Relaxed point defects in MgRb2Cl4 (I4/mmm)

Each is one defect in a periodic cell, named by the atoms that it adds and removes. Nearby atoms may have rearranged, and its site needn't be the most stable one. Unless it was free, the lattice is the bulk crystal's, which may come from another functional.

One interstitial H atom (Cl32HMg8Rb16, charge +1), loosely relaxed in r2SCAN:
57
Lattice="-9.9904 0 0 0 -9.9904 0 -4.9952 -4.9952 16.2127" pbc="T T T"
Cl -7.574 -9.988 0.032
Cl -2.416 -9.989 0.037
Mg -9.99 -4.955 0.031
Cl -7.5 -5.005 0.002
Cl -2.489 -5.005 0
Cl -9.99 -7.607 0.089
Cl -9.99 -2.451 0.134
H -9.99 -8.546 1.68
Rb -7.398 -2.54 2.334
Rb -2.59 -2.542 2.332
Rb -7.287 -7.369 2.375
Rb -2.701 -7.367 2.376
Cl -4.996 -9.981 2.458
Cl -9.99 -5.068 2.481
Cl -4.995 -4.938 2.485
Cl -9.988 -9.507 2.69
Cl -7.496 -7.493 5.594
Cl -2.491 -7.495 5.595
Cl -7.536 -2.44 5.574
Cl -2.453 -2.44 5.574
Rb -4.993 -9.966 5.807
Rb -9.988 -4.979 5.803
Rb -4.994 -4.969 5.818
Rb -9.99 -9.955 5.959
Mg -12.485 -12.463 8.101
Cl -9.99 -12.472 8.128
Mg -7.494 -12.463 8.1
Cl -4.994 -12.457 8.051
Cl -7.482 -9.968 8.126
Cl -2.506 -9.967 8.128
Cl -9.99 -7.46 8.118
Mg -7.489 -7.469 8.11
Cl -4.994 -7.479 8.09
Mg -2.5 -7.468 8.111
Cl -7.499 -4.969 8.066
Cl -2.489 -4.969 8.064
Rb -4.994 -4.966 10.285
Rb -9.989 -9.965 10.4
Rb -4.995 -9.978 10.422
Rb -9.99 -4.975 10.404
Cl -12.51 -12.481 10.604
Cl -7.468 -12.48 10.603
Cl -12.494 -7.454 10.61
Cl -7.485 -7.456 10.61
Cl -4.999 -5.032 13.497
Cl -9.992 -9.988 13.705
Cl -9.99 -4.992 13.737
Rb -12.44 -12.476 13.843
Rb -7.542 -12.475 13.845
Cl -4.994 -10.042 13.796
Rb -12.452 -7.531 13.852
Rb -7.53 -7.531 13.854
Mg -4.996 -5.098 15.811
Cl -9.989 -12.485 16.191
Mg -9.99 -9.976 16.173
Cl -9.99 -7.48 16.19
Mg -9.99 -4.991 16.191

One interstitial H atom (Cl32HMg8Rb16, charge -1), relaxed in r2SCAN:
57
Lattice="-9.9904 0 0 0 -9.9904 0 -4.9952 -4.9952 16.2127" pbc="T T T"
Mg -9.99 -4.971 0.049
Mg -5.036 -9.965 0.079
Cl -9.987 -7.429 0.081
Cl -5.002 -7.448 0.098
Cl -7.489 -4.975 0.083
Mg -4.991 -4.971 0.05
Cl -2.499 -4.967 0.054
Cl -9.987 -2.512 0.069
Cl -5.004 -2.493 0.067
Cl -2.603 -9.965 0.437
Rb -7.531 -7.502 2.334
Rb -7.531 -2.447 2.329
Rb -2.5 -7.394 2.391
Rb -2.505 -2.543 2.39
Cl -9.913 -9.97 2.53
Cl -5.227 -9.975 2.601
Cl -10.001 -4.966 2.584
Cl -4.994 -4.959 2.573
Cl -7.571 -7.473 5.631
Cl -2.58 -7.345 5.616
Cl -2.579 -2.624 5.617
Cl -7.572 -2.493 5.631
Rb -10.002 -9.977 5.769
Rb -5.139 -9.978 5.795
Rb -5.082 -4.983 5.844
Rb -10.086 -4.983 5.852
Cl -2.577 -9.98 7.807
Cl -10.061 -12.48 8.107
Mg -7.587 -12.485 8.148
Cl -5.096 -12.471 8.116
Mg -2.576 -12.448 8.115
Cl -7.575 -9.978 8.121
Cl -10.061 -7.477 8.108
Mg -7.586 -7.471 8.149
Cl -5.095 -7.487 8.117
Mg -2.576 -7.511 8.116
Cl -7.622 -4.984 8.135
Cl -2.616 -4.985 8.256
Rb -10.017 -9.98 10.445
Rb -5.072 -9.978 10.443
Rb -5.234 -4.981 10.433
Cl -12.524 -12.113 10.515
Cl -12.522 -7.848 10.516
Cl -7.583 -12.462 10.646
Cl -7.584 -7.494 10.648
Rb -10.31 -4.98 10.641
Cl -12.961 -4.987 12.431
Cl -9.94 -9.978 13.762
Cl -5.007 -9.971 13.751
Rb -12.423 -12.36 13.907
Rb -12.43 -7.601 13.903
Cl -9.675 -4.957 13.859
Rb -7.4 -12.569 14.012
Rb -7.404 -7.347 14.007
H -5.584 -4.965 14.407
Cl -12.515 -4.973 16.128
Mg -5.09 -14.96 16.152

One interstitial H atom (Cl32HMg8Rb16, atomic moments summing to 0.6 μB), loosely relaxed in r2SCAN:
57
Lattice="-9.9904 0 0 0 -9.9904 0 -4.9952 -4.9952 16.2127" pbc="T T T"
Cl -9.973 -7.483 0.043
Cl -4.976 -7.468 0.035
Mg -9.974 -4.974 0.042
Cl -7.475 -4.976 0.02
Mg -4.979 -4.975 0.028
Cl -2.484 -4.974 0.048
Cl -9.973 -2.465 0.041
Cl -4.977 -2.482 0.036
Cl -7.494 -9.97 0.076
Mg -4.993 -9.97 0.054
Cl -2.488 -9.97 0.079
Mg -9.981 -9.97 0.348
Rb -7.465 -7.447 2.346
Rb -7.465 -2.501 2.346
Rb -2.515 -7.45 2.352
Rb -2.514 -2.498 2.352
Cl -4.988 -9.967 2.547
Cl -9.967 -4.973 2.534
Cl -4.995 -4.975 2.535
Cl -9.998 -9.972 2.714
Cl -7.572 -7.511 5.611
Cl -2.566 -7.45 5.614
Cl -2.569 -2.511 5.614
Cl -7.569 -2.45 5.611
Rb -5.079 -9.976 5.806
Rb -10.085 -4.981 5.804
Rb -5.064 -4.979 5.804
Rb -10.047 -9.975 5.9
Cl -7.616 -4.98 8.041
Cl -10.062 -12.478 8.114
Mg -7.576 -12.468 8.111
Mg -2.567 -12.465 8.114
Cl -5.075 -12.447 8.083
Cl -2.577 -9.975 8.062
Cl -10.062 -7.473 8.117
Mg -7.577 -7.484 8.11
Cl -5.076 -7.504 8.079
Mg -2.568 -7.486 8.113
Cl -2.566 -4.98 8.12
Cl -7.564 -9.976 8.161
Rb -5.15 -4.982 10.149
Rb -10.07 -9.975 10.428
Rb -5.039 -9.975 10.443
Rb -10.114 -4.979 10.462
Cl -7.57 -12.507 10.615
Cl -12.543 -12.408 10.588
Cl -12.546 -7.544 10.588
Cl -7.569 -7.443 10.614
Cl -4.288 -4.98 13.048
Cl -9.93 -9.972 13.736
Cl -4.998 -9.969 13.755
Cl -9.939 -4.976 13.769
Rb -7.451 -12.476 13.927
Rb -12.416 -12.434 13.902
Rb -12.411 -7.51 13.902
Rb -7.449 -7.462 13.926
H -5.121 -4.97 14.613
